Relaxed structures: Al4P2S3

Films of Al4P2S3 with (11-20) faces were cut to different thicknesses. Each has the bulk's composition, and bare surfaces. Indices refer to the conventional cell of the ordered crystal (P-6m2). The in-plane lattice was held at the bulk's, and all atoms relaxed.

The (11-20) surface of Al4P2S3 (P-6m2), 7.5 Å film, relaxed in PBE (GPAW):
18
Lattice="3.4854 0 0 0 13.0626 0 0 0 20.0971" pbc="T T F"
S 1.743 1.705 5.696
Al 0 2.015 7.096
Al 1.743 5.981 7.059
S 1.743 3.923 7.988
P 1.743 10.529 8.251
P 0 6.805 8.552
S 1.743 0.948 8.815
Al 1.743 8.457 9.24
Al 1.743 5.355 9.959
Al 1.743 11.887 10.138
Al 1.743 1.926 10.857
S 1.743 7.479 11.282
P 0 0.274 11.545
P 1.743 3.998 11.846
S 1.743 10.455 12.109
Al 0 8.547 13.001
Al 1.743 12.513 13.038
S 1.743 8.236 14.401

The (11-20) surface of Al4P2S3 (P-6m2), 11.3 Å film, relaxed in PBE (GPAW):
27
Lattice="3.4854 0 0 0 13.0626 0 0 0 23.8634" pbc="T T F"
S 1.743 1.164 6.324
P 0 7.851 6.742
Al 1.743 6.354 7.136
Al 0 1.067 7.715
S 1.743 4.344 7.987
P 1.743 11.101 8.162
Al 1.743 8.808 8.265
S 1.743 1.207 9.528
Al 1.743 5.181 10.021
S 1.743 7.458 10.308
Al 1.743 11.949 10.306
Al 1.743 1.564 11.932
P 1.743 3.925 11.932
Al 0 8.435 11.932
S 1.743 10.105 11.932
P 0 12.817 11.932
S 1.743 7.458 13.555
Al 1.743 11.949 13.557
Al 1.743 5.181 13.842
S 1.743 1.207 14.336
Al 1.743 8.808 15.599
P 1.743 11.101 15.701
S 1.743 4.344 15.876
Al 0 1.067 16.148
Al 1.743 6.354 16.727
P 0 7.851 17.121
S 1.743 1.164 17.54

The (11-20) surface of Al4P2S3 (P-6m2), 15.1 Å film, relaxed in PBE (GPAW):
36
Lattice="3.4854 0 0 0 13.0626 0 0 0 27.6296" pbc="T T F"
S 1.743 1.124 5.942
P 0 8.005 6.815
Al 0 0.111 6.91
Al 1.743 9.449 7.543
Al 1.743 6.758 7.989
P 1.743 11.68 7.964
S 1.743 4.567 8.105
S 1.743 1.492 9.707
Al 1.743 12.34 10.23
Al 1.743 4.968 10.27
S 1.743 7.28 10.272
S 1.743 10.124 11.606
Al 0 8.428 11.83
Al 1.743 1.653 11.96
P 0 12.835 11.965
P 1.743 3.96 12.307
S 1.743 7.532 13.295
Al 1.743 11.791 13.373
S 1.743 1 14.335
Al 1.743 5.259 14.257
P 1.743 10.491 15.323
P 0 6.304 15.665
Al 1.743 8.184 15.669
Al 0 1.897 15.8
S 1.743 3.593 16.023
S 1.743 0.749 17.357
Al 1.743 5.808 17.399
Al 1.743 11.5 17.36
S 1.743 8.024 17.923
S 1.743 11.098 19.525
Al 1.743 0.226 19.64
P 1.743 5.148 19.666
Al 1.743 2.918 20.087
Al 0 6.642 20.72
P 0 1.474 20.815
S 1.743 7.655 21.688
